Relaxed structures: Ru(0001) on Y2SiO5(001) (X2 oxyorthosilicate structure)

The metal film is strained to fit the substrate, and the learned potential PET-MAD placed it. DFT then relaxed the substrate's upper half and the film's two nearest planes, with the rest of the film rigid.

The substrate's slab alone (40 O, 8 Si and 16 Y atoms), relaxed in r2SCAN+rVV10:
64
Lattice="-5.1204 -6.0694 0 10.7612 -6.0694 0 0 0 27.228" pbc="T T F"
O 1.814 -6.316 5.5
O 9.755 -6.316 5.5
Y 4.06 -7.128 5.669
Y 1.24 -1.059 5.669
O 4.985 -9.04 5.752
O 2.164 -2.97 5.752
O -3.149 -5.138 6.25
O 4.791 -5.138 6.25
Y 3.616 -10.495 6.514
O -0.164 -7.99 6.462
O 7.777 -7.99 6.462
Y 0.795 -4.426 6.514
Si 1.278 -7.388 6.63
Si 9.219 -7.388 6.63
O 2.528 -8.464 6.711
O -0.293 -2.395 6.711
Y 6.379 -9.077 7.683
Si -2.506 -5.522 7.696
Si 5.435 -5.522 7.696
Y 3.559 -3.008 7.683
O -2.897 -7.14 7.769
O 5.044 -7.14 7.769
O -0.93 -5.231 7.825
O 7.011 -5.231 7.825
O 1.5 -6.542 8.027
O 9.441 -6.542 8.027
O 4.325 -9.807 8.432
O 1.505 -3.737 8.432
O -3.4 -4.798 8.832
O 4.541 -4.798 8.832
Y 3.204 -7.774 9.018
Y 0.383 -1.705 9.018
Y 0.479 -5.25 9.632
Y 8.42 -5.25 9.632
O -0.974 -8.387 9.757
O 6.967 -8.387 9.757
O 2.138 -9.334 10.244
O -0.683 -3.265 10.244
O 2.153 -6.521 10.629
O 10.094 -6.521 10.629
O 4.574 -7.855 10.864
Si -1.777 -7.601 10.92
Si 6.163 -7.601 10.92
O -1.372 -5.986 10.855
O 6.569 -5.986 10.855
O 1.754 -1.785 10.864
Y -2.737 -4.023 10.982
Y 5.204 -4.023 10.982
Si 5.205 -11.775 12.038
O 3.961 -10.69 11.966
Si 2.385 -5.705 12.038
O 1.14 -4.621 11.966
Y 2.85 -8.681 12.167
O -4.109 -5.124 12.223
O 3.832 -5.124 12.223
Y 0.03 -2.611 12.167
O -1.059 -8.02 12.324
O 6.882 -8.02 12.324
O -1.325 -4.092 12.905
O 6.616 -4.092 12.905
Y -0.396 -6.001 12.951
Y 7.545 -6.001 12.951
O 1.839 -6.786 13.157
O 9.78 -6.786 13.157

The strained film alone (60 Ru atoms), relaxed in r2SCAN+rVV10:
60
Lattice="-5.1204 -6.0694 0 10.7612 -6.0694 0 0 0 27.228" pbc="T T F"
Ru 5.804 -10.992 15.509
Ru 2.969 -10.587 15.509
Ru 7.51 -8.968 15.509
Ru 4.676 -8.564 15.509
Ru 1.841 -8.159 15.509
Ru -0.994 -7.755 15.509
Ru 9.217 -6.945 15.509
Ru 6.382 -6.541 15.509
Ru 3.547 -6.136 15.509
Ru 0.712 -5.731 15.509
Ru -2.123 -5.327 15.509
Ru 5.254 -4.113 15.509
Ru 2.419 -3.708 15.509
Ru -0.416 -3.304 15.509
Ru 1.291 -1.28 15.509
Ru 5.993 -9.463 17.547
Ru 3.158 -9.059 17.547
Ru 0.323 -8.654 17.547
Ru 7.699 -7.44 17.547
Ru 4.864 -7.035 17.547
Ru 2.029 -6.631 17.547
Ru -0.805 -6.226 17.547
Ru -3.64 -5.822 17.547
Ru 9.406 -5.417 17.547
Ru 6.571 -5.012 17.547
Ru 3.736 -4.608 17.547
Ru 0.901 -4.203 17.547
Ru -1.934 -3.798 17.547
Ru 2.608 -2.18 17.547
Ru -0.227 -1.775 17.547
Ru 5.802 -11.004 19.656
Ru 2.967 -10.6 19.656
Ru 7.508 -8.981 19.656
Ru 4.674 -8.576 19.656
Ru 1.839 -8.172 19.656
Ru -0.996 -7.767 19.656
Ru 9.215 -6.958 19.656
Ru 6.38 -6.553 19.656
Ru 3.545 -6.149 19.656
Ru 0.71 -5.744 19.656
Ru -2.124 -5.339 19.656
Ru 5.252 -4.125 19.656
Ru 2.417 -3.721 19.656
Ru -0.418 -3.316 19.656
Ru 1.289 -1.293 19.656
Ru 5.995 -9.521 21.784
Ru 3.16 -9.116 21.784
Ru 0.325 -8.711 21.784
Ru 7.701 -7.497 21.784
Ru 4.867 -7.093 21.784
Ru 2.031 -6.688 21.784
Ru -0.803 -6.284 21.784
Ru -3.638 -5.879 21.784
Ru 9.408 -5.474 21.784
Ru 6.573 -5.07 21.784
Ru 3.738 -4.665 21.784
Ru 0.903 -4.26 21.784
Ru -1.932 -3.856 21.784
Ru 2.61 -2.237 21.784
Ru -0.225 -1.833 21.784
